Relaxed structures from a DFT study of the reaction Si2H6(g) → SiH3* + SiH3* (dissociative adsorption) at the two atoms of one dimer (bare Si and bare Si) on otherwise H-covered Si(001)-2×1, with one As atom just under the site

They can include metastable forms and reference structures, such as a clean host or a free molecule. Learned potentials proposed many of the starting structures, and made any amorphous part.

A slab (AsH52Si113, net moment 1 μB), relaxed in r2SCAN+rVV10 with the first 64 atoms held:
166
Lattice="15.3748 0 0 0 15.3748 0 0 0 27.5" pbc="T T F"
H 1.922 0.789 6
H 5.766 0.789 6
H 9.609 0.789 6
H 13.453 0.789 6
H 1.922 3.055 6
H 5.766 3.055 6
H 9.609 3.055 6
H 13.453 3.055 6
H 1.922 4.633 6
H 5.766 4.633 6
H 9.609 4.633 6
H 13.453 4.633 6
H 1.922 6.899 6
H 5.766 6.899 6
H 9.609 6.899 6
H 13.453 6.899 6
H 1.922 8.476 6
H 5.766 8.476 6
H 9.609 8.476 6
H 13.453 8.476 6
H 1.922 10.742 6
H 5.766 10.742 6
H 9.609 10.742 6
H 13.453 10.742 6
H 1.922 12.32 6
H 5.766 12.32 6
H 9.609 12.32 6
H 13.453 12.32 6
H 1.922 14.586 6
H 5.766 14.586 6
H 9.609 14.586 6
H 13.453 14.586 6
Si 1.922 1.922 6.968
Si 5.766 1.922 6.968
Si 9.609 1.922 6.968
Si 13.453 1.922 6.968
Si 1.922 5.766 6.968
Si 5.766 5.766 6.968
Si 9.609 5.766 6.968
Si 13.453 5.766 6.968
Si 1.922 9.609 6.968
Si 5.766 9.609 6.968
Si 9.609 9.609 6.968
Si 13.453 9.609 6.968
Si 1.922 13.453 6.968
Si 5.766 13.453 6.968
Si 9.609 13.453 6.968
Si 13.453 13.453 6.968
Si 0 1.922 8.327
Si 3.844 1.922 8.327
Si 7.687 1.922 8.327
Si 11.531 1.922 8.327
Si 0 5.766 8.327
Si 3.844 5.766 8.327
Si 7.687 5.766 8.327
Si 11.531 5.766 8.327
Si 0 9.609 8.327
Si 3.844 9.609 8.327
Si 7.687 9.609 8.327
Si 11.531 9.609 8.327
Si 0 13.453 8.327
Si 3.844 13.453 8.327
Si 7.687 13.453 8.327
Si 11.531 13.453 8.327
Si 3.872 -0.001 9.683
Si 7.652 0 9.681
Si 11.564 0 9.684
Si 15.339 0 9.684
Si 3.868 3.844 9.681
Si 7.653 3.842 9.675
Si 11.566 3.845 9.685
Si 15.338 3.845 9.686
Si 3.876 7.687 9.685
Si 7.66 7.687 9.684
Si 11.568 7.686 9.685
Si 15.343 7.687 9.687
Si 3.882 11.529 9.689
Si 7.656 11.532 9.684
Si 11.564 11.532 9.686
Si 15.342 11.531 9.685
Si 9.602 3.832 10.95
Si 1.918 3.844 10.962
Si 1.924 7.69 10.962
Si 9.613 7.712 10.961
Si 1.924 11.529 10.957
Si 9.609 11.529 10.957
Si 1.918 15.372 10.959
Si 9.606 15.369 10.953
Si 13.452 0.001 11.129
Si 5.765 3.823 11.111
Si 13.45 3.851 11.134
Si 5.771 7.711 11.124
Si 13.454 7.693 11.131
Si 5.774 11.52 11.133
Si 13.453 11.529 11.129
Si 5.762 15.364 11.12
Si 9.657 5.769 12.239
Si 1.915 1.92 12.274
Si 9.606 1.915 12.266
Si 1.929 5.766 12.278
Si 1.927 9.611 12.279
Si 9.601 9.621 12.293
Si 1.921 13.45 12.275
Si 9.606 13.451 12.27
Si 5.75 1.909 12.519
Si 13.449 1.925 12.53
Si 5.735 5.759 12.479
Si 13.45 5.776 12.538
Si 13.45 9.61 12.538
Si 5.769 13.447 12.528
Si 13.45 13.453 12.529
Si 5.804 9.611 12.559
Si 7.781 1.91 13.746
Si 0.106 1.923 13.773
Si 3.727 1.917 13.767
Si 11.412 1.925 13.764
Si 0.114 5.769 13.78
Si 3.744 5.764 13.783
As 7.815 5.846 13.751
Si 11.415 5.8 13.792
Si 7.83 9.518 13.817
Si 0.112 9.61 13.774
Si 3.75 9.613 13.761
Si 11.421 9.612 13.778
Si 0.108 13.449 13.769
Si 3.736 13.45 13.765
Si 7.798 13.435 13.77
Si 11.416 13.454 13.763
Si 8.394 3.842 14.939
Si 10.649 7.711 14.917
Si 10.809 0.002 14.983
Si 0.722 3.844 14.994
Si 3.131 3.837 14.992
Si 10.798 3.855 14.969
Si 0.743 7.691 14.987
Si 3.146 7.697 14.987
Si 0.723 11.53 14.993
Si 3.132 11.528 14.988
Si 8.398 11.498 14.984
Si 10.806 11.538 14.986
Si 0.716 15.372 14.988
Si 3.125 15.369 14.987
Si 8.401 15.37 14.985
Si 8.259 7.697 15.343
H 13.39 5.958 16.099
H 13.393 9.418 16.109
H 7.799 3.98 16.298
H 3.663 0.001 16.38
H 7.863 0.011 16.378
H 11.343 0.009 16.377
H 0.193 3.842 16.39
H 3.669 3.834 16.384
H 11.272 3.833 16.382
H 0.245 7.688 16.396
H 3.678 7.691 16.38
H 0.191 11.532 16.387
H 3.67 11.533 16.38
H 7.878 11.535 16.384
H 11.344 11.569 16.377
H 0.183 15.373 16.383
Si 13.094 6.513 17.449
Si 13.088 8.859 17.454
H 11.779 5.985 17.895
H 11.767 9.376 17.894
H 14.144 6.005 18.374
H 14.128 9.363 18.392

A slab (AsH52Si113, net moment 1 μB), relaxed in r2SCAN+rVV10 with the first 64 atoms held:
166
Lattice="15.3748 0 0 0 15.3748 0 0 0 27.5" pbc="T T F"
H 1.922 0.789 6
H 5.766 0.789 6
H 9.609 0.789 6
H 13.453 0.789 6
H 1.922 3.055 6
H 5.766 3.055 6
H 9.609 3.055 6
H 13.453 3.055 6
H 1.922 4.633 6
H 5.766 4.633 6
H 9.609 4.633 6
H 13.453 4.633 6
H 1.922 6.899 6
H 5.766 6.899 6
H 9.609 6.899 6
H 13.453 6.899 6
H 1.922 8.476 6
H 5.766 8.476 6
H 9.609 8.476 6
H 13.453 8.476 6
H 1.922 10.742 6
H 5.766 10.742 6
H 9.609 10.742 6
H 13.453 10.742 6
H 1.922 12.32 6
H 5.766 12.32 6
H 9.609 12.32 6
H 13.453 12.32 6
H 1.922 14.586 6
H 5.766 14.586 6
H 9.609 14.586 6
H 13.453 14.586 6
Si 1.922 1.922 6.968
Si 5.766 1.922 6.968
Si 9.609 1.922 6.968
Si 13.453 1.922 6.968
Si 1.922 5.766 6.968
Si 5.766 5.766 6.968
Si 9.609 5.766 6.968
Si 13.453 5.766 6.968
Si 1.922 9.609 6.968
Si 5.766 9.609 6.968
Si 9.609 9.609 6.968
Si 13.453 9.609 6.968
Si 1.922 13.453 6.968
Si 5.766 13.453 6.968
Si 9.609 13.453 6.968
Si 13.453 13.453 6.968
Si 0 1.922 8.327
Si 3.844 1.922 8.327
Si 7.687 1.922 8.327
Si 11.531 1.922 8.327
Si 0 5.766 8.327
Si 3.844 5.766 8.327
Si 7.687 5.766 8.327
Si 11.531 5.766 8.327
Si 0 9.609 8.327
Si 3.844 9.609 8.327
Si 7.687 9.609 8.327
Si 11.531 9.609 8.327
Si 0 13.453 8.327
Si 3.844 13.453 8.327
Si 7.687 13.453 8.327
Si 11.531 13.453 8.327
Si 3.873 -0.001 9.684
Si 7.653 0 9.683
Si 11.564 0 9.684
Si 15.339 0 9.685
Si 3.867 3.843 9.68
Si 7.653 3.842 9.674
Si 11.567 3.845 9.684
Si 15.338 3.845 9.686
Si 3.875 7.687 9.684
Si 7.659 7.688 9.683
Si 11.568 7.687 9.685
Si 15.343 7.687 9.687
Si 3.881 11.53 9.688
Si 7.656 11.533 9.683
Si 11.565 11.532 9.686
Si 15.341 11.531 9.686
Si 9.603 3.83 10.948
Si 1.918 3.844 10.962
Si 1.924 7.69 10.963
Si 9.613 7.714 10.96
Si 1.923 11.529 10.958
Si 9.609 11.531 10.956
Si 1.919 15.372 10.959
Si 9.607 15.37 10.956
Si 13.451 0.001 11.13
Si 5.765 3.82 11.107
Si 13.45 3.851 11.136
Si 5.77 7.712 11.122
Si 13.455 7.694 11.131
Si 5.773 11.523 11.13
Si 13.453 11.528 11.132
Si 5.763 15.363 11.122
Si 9.657 5.768 12.235
Si 1.915 1.92 12.274
Si 9.608 1.916 12.27
Si 1.929 5.766 12.277
Si 1.926 9.612 12.28
Si 9.6 9.623 12.293
Si 1.921 13.45 12.275
Si 9.606 13.451 12.272
Si 5.751 1.91 12.52
Si 13.449 1.926 12.532
Si 5.732 5.756 12.47
Si 13.452 5.778 12.538
Si 13.45 9.608 12.543
Si 5.77 13.446 12.53
Si 13.451 13.453 12.53
Si 5.802 9.615 12.554
Si 7.782 1.911 13.748
As 7.809 5.841 13.738
Si 0.107 1.922 13.773
Si 3.728 1.917 13.767
Si 11.414 1.928 13.772
Si 0.117 5.771 13.781
Si 3.747 5.763 13.78
Si 11.413 5.803 13.789
Si 7.825 9.521 13.813
Si 0.114 9.606 13.778
Si 3.752 9.614 13.759
Si 11.417 9.61 13.78
Si 0.109 13.449 13.77
Si 3.736 13.449 13.766
Si 7.799 13.433 13.772
Si 11.417 13.452 13.765
Si 8.392 3.846 14.939
Si 10.62 7.708 14.9
Si 10.809 0 14.985
Si 0.722 3.844 14.992
Si 3.131 3.837 14.991
Si 10.798 3.862 14.975
Si 0.754 7.69 14.991
Si 3.158 7.697 14.984
Si 0.723 11.529 14.994
Si 3.131 11.528 14.988
Si 8.4 11.497 14.989
Si 10.81 11.536 14.992
Si 0.717 15.371 14.989
Si 3.125 15.369 14.987
Si 8.401 15.369 14.986
Si 8.23 7.69 15.33
H 7.793 3.989 16.296
H 3.663 0.001 16.38
H 7.863 0.011 16.379
H 11.342 0.005 16.38
H 0.192 3.844 16.388
H 3.67 3.836 16.383
H 11.275 3.862 16.389
H 0.27 7.683 16.401
H 3.692 7.69 16.377
H 13.285 9.306 16.362
H 0.19 11.532 16.388
H 3.67 11.532 16.38
H 7.877 11.533 16.388
H 11.361 11.569 16.378
H 0.184 15.373 16.383
H 13.117 6.939 16.816
Si 12.973 8.295 17.41
H 9.99 9.517 17.51
Si 10.84 8.62 18.335
H 10.147 7.319 18.501
H 14.005 8.428 18.477
H 10.99 9.247 19.677

A slab (AsH52Si113, net moment 1 μB), relaxed in r2SCAN+rVV10 with the first 64 atoms held:
166
Lattice="15.3748 0 0 0 15.3748 0 0 0 27.5" pbc="T T F"
H 1.922 0.789 6
H 5.766 0.789 6
H 9.609 0.789 6
H 13.453 0.789 6
H 1.922 3.055 6
H 5.766 3.055 6
H 9.609 3.055 6
H 13.453 3.055 6
H 1.922 4.633 6
H 5.766 4.633 6
H 9.609 4.633 6
H 13.453 4.633 6
H 1.922 6.899 6
H 5.766 6.899 6
H 9.609 6.899 6
H 13.453 6.899 6
H 1.922 8.476 6
H 5.766 8.476 6
H 9.609 8.476 6
H 13.453 8.476 6
H 1.922 10.742 6
H 5.766 10.742 6
H 9.609 10.742 6
H 13.453 10.742 6
H 1.922 12.32 6
H 5.766 12.32 6
H 9.609 12.32 6
H 13.453 12.32 6
H 1.922 14.586 6
H 5.766 14.586 6
H 9.609 14.586 6
H 13.453 14.586 6
Si 1.922 1.922 6.968
Si 5.766 1.922 6.968
Si 9.609 1.922 6.968
Si 13.453 1.922 6.968
Si 1.922 5.766 6.968
Si 5.766 5.766 6.968
Si 9.609 5.766 6.968
Si 13.453 5.766 6.968
Si 1.922 9.609 6.968
Si 5.766 9.609 6.968
Si 9.609 9.609 6.968
Si 13.453 9.609 6.968
Si 1.922 13.453 6.968
Si 5.766 13.453 6.968
Si 9.609 13.453 6.968
Si 13.453 13.453 6.968
Si 0 1.922 8.327
Si 3.844 1.922 8.327
Si 7.687 1.922 8.327
Si 11.531 1.922 8.327
Si 0 5.766 8.327
Si 3.844 5.766 8.327
Si 7.687 5.766 8.327
Si 11.531 5.766 8.327
Si 0 9.609 8.327
Si 3.844 9.609 8.327
Si 7.687 9.609 8.327
Si 11.531 9.609 8.327
Si 0 13.453 8.327
Si 3.844 13.453 8.327
Si 7.687 13.453 8.327
Si 11.531 13.453 8.327
Si 3.872 -0.001 9.683
Si 7.652 0 9.681
Si 11.564 0 9.684
Si 15.339 0 9.684
Si 3.867 3.844 9.68
Si 7.654 3.842 9.674
Si 11.567 3.845 9.685
Si 15.338 3.846 9.687
Si 3.876 7.687 9.684
Si 7.661 7.687 9.682
Si 11.569 7.686 9.686
Si 15.343 7.687 9.688
Si 3.882 11.53 9.688
Si 7.657 11.533 9.683
Si 11.565 11.532 9.686
Si 15.341 11.531 9.686
Si 1.918 3.844 10.962
Si 9.603 3.832 10.95
Si 1.924 7.69 10.963
Si 9.614 7.712 10.96
Si 1.923 11.529 10.958
Si 9.61 11.529 10.957
Si 1.918 15.372 10.959
Si 9.606 15.369 10.953
Si 13.451 0.001 11.129
Si 5.765 3.821 11.108
Si 13.45 3.853 11.138
Si 5.771 7.71 11.12
Si 13.454 7.693 11.134
Si 5.774 11.522 11.13
Si 13.453 11.527 11.133
Si 5.762 15.363 11.119
Si 9.658 5.77 12.239
Si 1.915 1.92 12.274
Si 9.605 1.915 12.266
Si 1.93 5.767 12.279
Si 1.928 9.611 12.281
Si 9.602 9.62 12.292
Si 1.921 13.45 12.275
Si 9.605 13.451 12.27
Si 5.75 1.909 12.517
Si 13.449 1.926 12.531
Si 5.734 5.756 12.472
Si 13.45 5.778 12.545
Si 13.449 9.608 12.545
Si 5.768 13.447 12.527
Si 13.45 13.453 12.53
Si 5.803 9.613 12.552
Si 7.78 1.91 13.745
As 7.81 5.844 13.745
Si 0.106 1.923 13.773
Si 3.727 1.916 13.766
Si 11.411 1.925 13.765
Si 0.118 5.771 13.784
Si 3.749 5.762 13.78
Si 11.411 5.804 13.798
Si 7.825 9.52 13.811
Si 0.116 9.607 13.779
Si 3.755 9.615 13.759
Si 11.416 9.61 13.783
Si 0.108 13.449 13.769
Si 3.736 13.45 13.765
Si 7.797 13.435 13.769
Si 11.415 13.454 13.764
Si 8.39 3.843 14.937
Si 10.629 7.712 14.922
Si 10.808 0.002 14.984
Si 0.724 3.843 14.994
Si 3.133 3.836 14.991
Si 10.795 3.855 14.97
Si 0.762 7.691 14.99
Si 3.167 7.697 14.987
Si 0.725 11.531 14.993
Si 3.134 11.529 14.987
Si 8.394 11.498 14.982
Si 10.802 11.539 14.987
Si 0.716 15.372 14.988
Si 3.125 15.369 14.987
Si 8.4 15.37 14.985
Si 8.232 7.697 15.337
H 13.394 5.958 16.087
H 13.397 9.413 16.086
H 7.793 3.982 16.295
H 3.663 0.001 16.379
H 7.861 0.011 16.377
H 11.341 0.009 16.378
H 0.197 3.84 16.391
H 3.672 3.834 16.383
H 11.268 3.83 16.383
H 0.265 7.686 16.4
H 3.698 7.691 16.381
H 0.194 11.535 16.388
H 3.672 11.533 16.379
H 7.873 11.533 16.382
H 11.339 11.57 16.379
H 0.183 15.373 16.383
Si 13.09 6.514 17.434
Si 13.106 8.859 17.437
H 11.768 5.996 17.868
H 11.796 9.39 17.892
H 14.127 5.997 18.369
H 14.163 9.356 18.359
